Relaxed crystal structures

Y2Pt3Ga5 (Cmc21), relaxed in r2SCAN:
{"group": "Cmc2_1", "cell": {"a": 4.327, "b": 24.654, "c": 6.728}, "sites": [["Y", "4a", 0, 0.0165, 0], ["Y", "4a", 0, 0.3252, 0.0219], ["Pt", "4a", 0, 0.1059, 0.732], ["Pt", "4a", 0, 0.2747, 0.5348], ["Pt", "4a", 0, 0.4472, 0.7838], ["Ga", "4a", 0, 0.1037, 0.3393], ["Ga", "4a", 0, 0.2058, 0.8304], ["Ga", "4a", 0, 0.2083, 0.2335], ["Ga", "4a", 0, 0.3775, 0.4879], ["Ga", "4a", 0, 0.4491, 0.1781]]}

Sm2Pt3Ga5 (Ibam), relaxed in r2SCAN:
{"group": "Ibam", "cell": {"a": 10.288, "b": 12.476, "c": 5.792}, "sites": [["Sm", "8j", 0.2269, 0.3648, 0], ["Pt", "4a", 0, 0, 0.25], ["Pt", "8j", 0.1058, 0.6421, 0], ["Ga", "4b", 0.5, 0, 0.25], ["Ga", "8g", 0, 0.2158, 0.25], ["Ga", "8j", 0.1606, 0.1024, 0]]}

Sc2Pt3Ga5 (Cmc21), relaxed in r2SCAN:
{"group": "Cmc2_1", "cell": {"a": 4.225, "b": 24.341, "c": 6.551}, "sites": [["Sc", "4a", 0, 0.0159, 0], ["Sc", "4a", 0, 0.3264, 0.0224], ["Pt", "4a", 0, 0.1043, 0.7351], ["Pt", "4a", 0, 0.275, 0.536], ["Pt", "4a", 0, 0.4488, 0.7803], ["Ga", "4a", 0, 0.1035, 0.3409], ["Ga", "4a", 0, 0.2051, 0.8242], ["Ga", "4a", 0, 0.2075, 0.2416], ["Ga", "4a", 0, 0.3785, 0.4865], ["Ga", "4a", 0, 0.4512, 0.1755]]}

Tb2Pt3Al5 (Cmc21), relaxed in r2SCAN:
{"group": "Cmc2_1", "cell": {"a": 4.298, "b": 24.996, "c": 6.725}, "sites": [["Tb", "4a", 0, 0.019, 0], ["Tb", "4a", 0, 0.3255, 0.0371], ["Pt", "4a", 0, 0.1079, 0.7454], ["Pt", "4a", 0, 0.2733, 0.5554], ["Pt", "4a", 0, 0.4493, 0.7832], ["Al", "4a", 0, 0.101, 0.3572], ["Al", "4a", 0, 0.2067, 0.8518], ["Al", "4a", 0, 0.2119, 0.2526], ["Al", "4a", 0, 0.3737, 0.5083], ["Al", "4a", 0, 0.4456, 0.1718]]}

Ce2Pt3Al5 (Cmc21), relaxed in r2SCAN:
{"group": "Cmc2_1", "cell": {"a": 4.35, "b": 25.024, "c": 6.84}, "sites": [["Ce", "4a", 0, 0.0199, 0], ["Ce", "4a", 0, 0.3267, 0.0454], ["Pt", "4a", 0, 0.1069, 0.7549], ["Pt", "4a", 0, 0.273, 0.5644], ["Pt", "4a", 0, 0.4488, 0.7831], ["Al", "4a", 0, 0.101, 0.3613], ["Al", "4a", 0, 0.2066, 0.8651], ["Al", "4a", 0, 0.2119, 0.2604], ["Al", "4a", 0, 0.3733, 0.515], ["Al", "4a", 0, 0.446, 0.1669]]}

Th2Pt3Al5 (Cmc21), relaxed in r2SCAN:
{"group": "Cmc2_1", "cell": {"a": 4.352, "b": 25.22, "c": 6.963}, "sites": [["Th", "4a", 0, 0.0214, 0], ["Th", "4a", 0, 0.326, 0.0356], ["Pt", "4a", 0, 0.1088, 0.7497], ["Pt", "4a", 0, 0.2722, 0.5579], ["Pt", "4a", 0, 0.4475, 0.7838], ["Al", "4a", 0, 0.1011, 0.3611], ["Al", "4a", 0, 0.2067, 0.8603], ["Al", "4a", 0, 0.2115, 0.2504], ["Al", "4a", 0, 0.3727, 0.5108], ["Al", "4a", 0, 0.445, 0.1639]]}

Ce2Pt3Al5 (Cmc21), no spin, relaxed in r2SCAN:
{"group": "Cmc2_1", "cell": {"a": 4.333, "b": 24.947, "c": 6.839}, "sites": [["Ce", "4a", 0, 0.0201, 0], ["Ce", "4a", 0, 0.3266, 0.0434], ["Pt", "4a", 0, 0.1077, 0.7525], ["Pt", "4a", 0, 0.2724, 0.5643], ["Pt", "4a", 0, 0.4485, 0.7831], ["Al", "4a", 0, 0.1013, 0.3608], ["Al", "4a", 0, 0.2068, 0.8646], ["Al", "4a", 0, 0.2116, 0.2601], ["Al", "4a", 0, 0.3732, 0.5146], ["Al", "4a", 0, 0.4458, 0.1671]]}

Sc2Pt3Al5 (Cmc21), relaxed in r2SCAN:
{"group": "Cmc2_1", "cell": {"a": 4.211, "b": 24.535, "c": 6.531}, "sites": [["Sc", "4a", 0, 0.0186, 0], ["Sc", "4a", 0, 0.3258, 0.0447], ["Pt", "4a", 0, 0.1068, 0.7495], ["Pt", "4a", 0, 0.274, 0.5634], ["Pt", "4a", 0, 0.4522, 0.7779], ["Al", "4a", 0, 0.0998, 0.3596], ["Al", "4a", 0, 0.206, 0.8533], ["Al", "4a", 0, 0.2111, 0.2653], ["Al", "4a", 0, 0.3755, 0.5079], ["Al", "4a", 0, 0.4471, 0.17]]}
